Relaxed surfaces of Ba3IrO6 (R-3c)

Miller indices refer to the conventional cell with roughly a = 10.0 Å, c = 12.7 Å. A slab's termination, or an adsorbate's site, needn't be the most stable one. Unless it was free, the lattice is the bulk crystal's, which may come from another functional.

A (11-20) slab (18 Ba, 6 Ir and 36 O atoms), relaxed in r2SCAN:
60
Lattice="7.0875 0 0 0.3969 10.1548 0 0 0 29.0642" pbc="T T F"
O 0.689 5.878 7.951
O 3.446 9.355 7.952
Ba 0.756 0.841 8.078
Ba 2.984 4.237 8.078
Ba 5.612 7.616 8.198
O 3.16 1.789 8.771
O 0.582 3.289 8.771
O 5.327 5.086 8.896
O 5.898 10.145 8.895
Ir 3.622 0.065 9.521
Ir 7.206 5.013 9.522
O 1.752 0.023 10.25
O 1.988 5.056 10.25
O 6.849 6.748 10.411
O 4.376 8.484 10.411
O 4.172 0.952 11.183
Ba 1.871 2.539 11.239
O 6.657 4.125 11.183
Ba 4.426 5.878 11.314
Ba 6.8 9.354 11.314
Ba 0.876 5.872 12.799
Ba 3.262 9.36 12.799
O 0.558 0.956 12.932
O 3.184 4.121 12.932
Ba 5.415 2.539 12.984
O 3.326 6.759 13.635
O 0.812 8.474 13.635
O 5.566 5.124 13.85
O 5.66 10.109 13.85
Ir 0 0 14.532
Ir 3.742 5.077 14.532
O 1.824 0.046 15.214
O 1.918 5.031 15.215
O 6.672 1.681 15.43
O 4.158 3.396 15.429
O 4.301 6.034 16.133
Ba 2.07 7.616 16.08
O 6.926 9.198 16.133
Ba 4.222 0.795 16.266
Ba 6.608 4.283 16.266
Ba 3.059 4.277 17.75
Ba 0.684 0.8 17.75
Ba 5.614 7.616 17.825
O 0.828 6.03 17.881
O 3.312 9.203 17.881
O 3.109 1.67 18.653
O 0.635 3.407 18.653
O 5.496 5.099 18.815
O 5.732 10.132 18.814
Ir 0.278 5.142 19.543
Ir 3.862 10.09 19.543
O 1.586 0.01 20.169
O 2.158 5.069 20.168
O 6.903 6.866 20.293
O 4.324 8.366 20.293
Ba 1.873 2.539 20.866
Ba 4.501 5.917 20.986
Ba 6.728 9.314 20.986
O 4.038 0.8 21.112
O 6.795 4.277 21.113

A (11-23) slab (24 Ba, 8 Ir and 48 O atoms, net moment 1.6 μB), relaxed in r2SCAN with the first 31 atoms held:
80
Lattice="7.0875 0 0 -0.1985 15.6683 0 0 0 28.8256" pbc="T T F"
Ba 6.005 6.625 12.799
Ba 1.276 11.988 12.799
O 2.538 14.591 12.815
Ba 3.832 1.431 12.884
O 4.872 3.964 12.902
Ir 6.691 3.291 13.094
O 1.422 2.617 13.286
Ba 2.462 5.15 13.304
O 3.558 7.658 13.373
Ba 4.819 10.262 13.39
Ba 0.09 15.625 13.39
O 3.513 12.461 14.305
O 0.014 4.686 14.391
O 4.767 14.935 14.434
O 6.126 2.089 14.521
Ir 2.948 14.285 14.695
O -0.031 10.812 14.869
O 6.081 8.215 14.999
O 1.129 13.635 14.956
O 2.582 0.441 15.086
Ba 1.276 2.639 16.001
O 2.538 5.243 16.017
Ba 5.807 12.944 16.001
Ba 3.634 7.751 16.087
O 4.673 10.284 16.104
Ir 6.492 9.61 16.296
O 1.223 8.937 16.489
Ba 2.263 11.47 16.506
Ba 4.819 0.914 16.592
Ba 0.09 6.276 16.592
O 3.359 13.978 16.576
O 4.472 2.506 7.782
O 3.575 0.075 8.067
O 1.354 1.582 8.236
Ir 3.068 1.8 8.642
O 0.222 13.734 8.581
O 6.216 11.146 8.782
Ba 6.09 0.045 8.959
O 2.708 3.575 9.355
O 2.651 8.223 9.639
Ba 3.849 10.731 9.62
Ba 1.622 5.686 9.671
O 4.852 13.302 9.768
Ir 6.64 12.606 9.928
Ba 2.431 14.286 10.026
O 1.413 11.852 10.145
Ba 5.095 3.877 10.245
O 3.668 1.314 10.303
Ba 0.315 9.423 10.257
O 3.728 6.103 11.072
O 4.963 8.578 11.174
O 0.022 14.018 11.209
O 6.101 11.404 11.441
Ir 3.147 7.96 11.485
O 0.168 4.54 11.662
O 6.251 1.947 11.773
O 1.337 7.275 11.775
O 2.609 9.773 11.876
O 3.481 3.078 17.521
O 4.843 5.606 17.623
O 6.884 10.994 17.629
O 5.962 8.418 17.841
Ir 2.948 4.926 17.899
O 0.009 1.399 18.007
O 5.895 14.434 18.137
O 1.101 4.307 18.238
O 2.452 6.905 18.383
Ba 1.182 9.21 19.009
Ba 5.788 3.388 19.1
O 2.246 11.552 19.201
Ba 3.462 14.039 19.242
O 4.678 0.896 19.257
Ir 6.525 0.176 19.492
Ba 4.58 7.035 19.569
O 1.069 15.13 19.606
Ba 2.226 2.06 19.67
O 3.482 4.671 19.742
Ba 0.047 12.729 19.67
O 6.944 1.6 20.663
O 5.677 14.598 20.752

A (10-14) slab (24 Ba, 8 Ir and 48 O atoms), relaxed in r2SCAN:
80
Lattice="9.8819 0 0 0 12.1607 0 0 0 27.7551" pbc="T T F"
O 4.024 3.331 8.069
O 5.859 9.411 8.069
Ba 1.978 1.904 8.522
Ba 7.906 7.985 8.522
O 6.47 1.98 8.603
O 3.412 8.06 8.602
O 4.011 0.789 9.031
O 5.871 6.869 9.031
Ba 3.649 5.537 9.345
Ba 6.233 11.617 9.344
Ir 4.912 2.488 9.545
Ir 4.971 8.568 9.544
O 5.721 4.081 10.224
O 4.161 10.161 10.223
Ba 8.043 2.71 10.514
O 3.217 2.907 10.509
Ba 1.839 8.791 10.513
O 6.665 8.987 10.509
O 0.621 1.456 10.724
O 9.261 7.537 10.723
O 5.608 1.49 11.122
O 4.274 7.571 11.122
O 1.644 6.062 11.306
O 8.238 12.143 11.306
Ba 3.289 0.16 11.498
Ba 6.593 6.241 11.498
O 9.017 4.934 11.705
O 0.865 11.014 11.705
Ir 9.835 0.471 12.294
Ir 0.048 6.552 12.294
Ba 1.556 3.496 12.35
Ba 8.326 9.577 12.35
O 8.926 2.095 12.902
O 0.956 8.175 12.902
O 1.539 0.962 13.316
O 8.344 7.043 13.316
Ba 6.612 0.72 13.436
Ba 3.269 6.8 13.436
O 0.734 5.581 13.833
O 9.148 11.661 13.833
O 5.675 5.556 13.922
O 4.207 11.636 13.922
Ba 8.211 4.337 14.319
Ba 1.671 10.417 14.319
O 3.402 4.094 14.439
O 6.479 10.174 14.44
O 5.897 2.961 14.853
O 3.985 9.041 14.854
Ba 3.385 1.56 15.405
Ba 6.496 7.64 15.405
Ir 4.988 4.585 15.461
Ir 4.893 10.665 15.461
O 5.806 0.122 16.051
O 4.076 6.203 16.051
Ba 1.652 4.896 16.257
Ba 8.23 10.976 16.257
O 6.584 5.074 16.449
O 3.297 11.154 16.449
O 9.215 3.566 16.633
O 0.667 9.646 16.633
O 4.32 3.6 17.031
O 5.561 9.68 17.032
O 1.724 2.149 17.246
Ba 6.78 2.346 17.241
O 8.158 8.23 17.246
Ba 3.102 8.426 17.242
O 9.102 0.975 17.531
O 0.779 7.056 17.533
Ir 0.029 2.568 18.21
Ir 9.852 8.649 18.211
Ba 8.589 5.6 18.411
Ba 1.292 11.68 18.41
O 0.93 4.267 18.724
O 8.951 10.347 18.724
O 8.352 3.077 19.152
Ba 2.963 3.152 19.234
O 1.529 9.157 19.153
Ba 6.917 9.232 19.233
O 0.917 1.725 19.686
O 8.964 7.806 19.686
